Relaxed surfaces of Pd9Si2 (Pnma)

Miller indices refer to the conventional cell with roughly a = 9.1 Å, b = 7.5 Å, c = 9.5 Å. A slab's termination, or an adsorbate's site, needn't be the most stable one. Unless it was free, the lattice is the bulk crystal's, which may come from another functional.

A (100) slab with OH added as an adsorbate (HOPd36Si8), relaxed in r2SCAN with the first 22 atoms held:
46
Lattice="7.4644 0 0 0 9.4555 0 0 0 22.9306" pbc="T T F"
Pd 0.388 5.881 6.35
Pd 3.344 5.881 6.35
Si 1.866 7.722 6.258
Pd 1.866 0.612 6.562
Si 5.598 6.725 6.941
Pd 4.146 8.569 6.877
Pd 7.051 8.569 6.877
Pd 0.508 3.016 6.995
Pd 3.224 3.016 6.995
Pd 5.598 4.438 7.299
Pd 5.598 1.611 7.541
Pd 1.866 5.045 8.508
Pd 1.866 7.987 8.573
Pd 0.425 0.887 8.926
Pd 3.308 0.887 8.926
Pd 4.211 6.417 8.92
Pd 6.986 6.417 8.92
Si 1.866 2.747 9.024
Pd 5.598 8.783 9.286
Pd 4.157 3.57 9.528
Pd 7.04 3.57 9.528
Si 5.598 1.665 9.921
Si 1.866 6.398 10.494
Pd 0.427 8.297 10.907
Pd 3.305 8.297 10.907
Pd 1.866 4.069 11.132
Si 5.598 7.463 11.399
Pd 0.486 1.7 11.482
Pd 3.246 1.7 11.482
Pd 4.164 5.599 11.489
Pd 7.033 5.599 11.489
Pd 5.598 0.304 11.892
Pd 5.598 3.192 11.968
Pd 1.866 6.373 12.868
Pd 1.866 9.205 13.146
Si 1.866 2.044 13.447
Pd 4.24 7.766 13.433
Pd 6.956 7.766 13.433
Pd 0.426 3.89 13.559
Pd 3.306 3.89 13.559
Pd 5.598 5.374 13.802
Pd 4.157 1.226 13.99
Pd 7.04 1.226 13.99
Si 5.598 3.104 14.498
O 5.598 3.118 16.156
H 5.598 3.975 16.594

A (001) slab with OH added as an adsorbate (HOPd36Si8), relaxed in r2SCAN with the first 22 atoms held:
46
Lattice="7.4644 0 0 0 9.0727 0 0 0 23.1561" pbc="T T F"
Pd 5.598 8.291 5.993
Pd 1.866 3.07 6.375
Pd 0.353 5.509 6.528
Pd 3.379 5.509 6.528
Pd 4.197 1.574 6.82
Pd 7 1.574 6.82
Pd 5.598 4.016 7.148
Si 5.598 6.453 7.321
Pd 0.502 8.114 7.333
Pd 3.23 8.114 7.333
Si 1.866 1.012 7.474
Si 1.866 5.722 8.287
Pd 0.471 3.607 8.639
Pd 3.261 3.607 8.639
Si 5.598 2.066 8.665
Pd 5.598 8.623 8.779
Pd 4.169 6.199 9.212
Pd 7.028 6.199 9.212
Pd 0.467 1.01 9.427
Pd 3.266 1.01 9.427
Pd 1.866 7.708 9.71
Pd 5.598 4.003 10.074
Pd 1.865 5.077 10.602
Pd 5.597 1.36 10.944
Pd 4.191 8.046 11.213
Pd 7.006 8.044 11.219
Pd 0.423 2.883 11.458
Pd 3.307 2.883 11.458
Pd 1.868 0.454 11.867
Si 1.827 7.021 11.985
Pd 4.217 5.461 12.072
Pd 6.973 5.459 12.082
Si 5.597 3.361 12.359
Si 5.592 8.04 13.147
Pd 4.235 0.916 13.305
Pd 6.961 0.913 13.302
Si 1.865 2.652 13.332
Pd 1.865 5.09 13.514
Pd 3.223 7.513 13.827
Pd 0.476 7.506 13.859
Pd 4.033 3.475 14.161
Pd 7.161 3.471 14.164
Pd 5.579 6.15 14.384
Pd 1.863 0.805 14.648
O 5.597 4.268 15.555
H 5.59 4.125 16.504

A (001) slab with OH added as an adsorbate (HOPd36Si8), relaxed in r2SCAN with the first 22 atoms held:
46
Lattice="7.4644 0 0 0 9.0727 0 0 0 23.1561" pbc="T T F"
Pd 5.598 8.291 5.993
Pd 1.866 3.07 6.375
Pd 0.353 5.509 6.528
Pd 3.379 5.509 6.528
Pd 4.197 1.574 6.82
Pd 7 1.574 6.82
Pd 5.598 4.016 7.148
Si 5.598 6.453 7.321
Pd 0.502 8.114 7.333
Pd 3.23 8.114 7.333
Si 1.866 1.012 7.474
Si 1.866 5.722 8.287
Pd 0.471 3.607 8.639
Pd 3.261 3.607 8.639
Si 5.598 2.066 8.665
Pd 5.598 8.623 8.779
Pd 4.169 6.199 9.212
Pd 7.028 6.199 9.212
Pd 0.467 1.01 9.427
Pd 3.266 1.01 9.427
Pd 1.866 7.708 9.71
Pd 5.598 4.003 10.074
Pd 1.876 5.066 10.58
Pd 5.606 1.355 10.943
Pd 4.198 8.074 11.248
Pd 6.993 8.057 11.222
Pd 0.449 2.869 11.44
Pd 3.315 2.877 11.438
Pd 1.863 0.453 11.887
Pd 4.223 5.488 12.018
Pd 7.006 5.458 11.991
Si 2.031 7.013 11.964
Si 5.625 3.356 12.357
Pd 4.243 0.934 13.315
Pd 6.955 0.915 13.298
Si 1.895 2.62 13.328
Pd 1.879 5.073 13.483
Pd 0.521 7.507 13.754
Pd 3.316 7.496 13.903
Pd 7.139 3.545 14.115
Pd 4.115 3.576 14.108
Pd 5.665 6.07 14.218
Si 5.618 8.402 14.426
Pd 1.863 0.788 14.663
O 5.647 8.643 16.066
H 5.655 0.488 16.358

A (001) slab with OH added as an adsorbate (HOPd36Si8), relaxed in r2SCAN with the first 22 atoms held:
46
Lattice="7.4644 0 0 0 9.0727 0 0 0 23.1561" pbc="T T F"
Pd 5.598 8.291 5.993
Pd 1.866 3.07 6.375
Pd 0.353 5.509 6.528
Pd 3.379 5.509 6.528
Pd 4.197 1.574 6.82
Pd 7 1.574 6.82
Pd 5.598 4.016 7.148
Si 5.598 6.453 7.321
Pd 0.502 8.114 7.333
Pd 3.23 8.114 7.333
Si 1.866 1.012 7.474
Si 1.866 5.722 8.287
Pd 0.471 3.607 8.639
Pd 3.261 3.607 8.639
Si 5.598 2.066 8.665
Pd 5.598 8.623 8.779
Pd 4.169 6.199 9.212
Pd 7.028 6.199 9.212
Pd 0.467 1.01 9.427
Pd 3.266 1.01 9.427
Pd 1.866 7.708 9.71
Pd 5.598 4.003 10.074
Pd 1.866 5.073 10.591
Pd 5.593 1.365 10.944
Pd 4.191 8.06 11.212
Pd 6.998 8.061 11.224
Pd 0.425 2.882 11.444
Pd 3.301 2.877 11.462
Pd 1.863 0.451 11.877
Pd 4.211 5.47 12.035
Si 1.798 7.018 11.984
Pd 6.973 5.48 12.057
Si 5.572 3.344 12.371
Si 5.579 8.028 13.163
Pd 6.949 0.94 13.306
Pd 4.225 0.951 13.32
Si 1.864 2.615 13.331
Pd 1.852 5.06 13.484
Pd 3.226 7.508 13.802
Pd 0.429 7.486 13.861
Pd 7.117 3.543 14.117
Pd 4.039 3.537 14.166
Pd 5.586 6.047 14.372
Pd 1.842 0.776 14.658
O 4.547 4.828 15.794
H 3.747 5.283 16.084
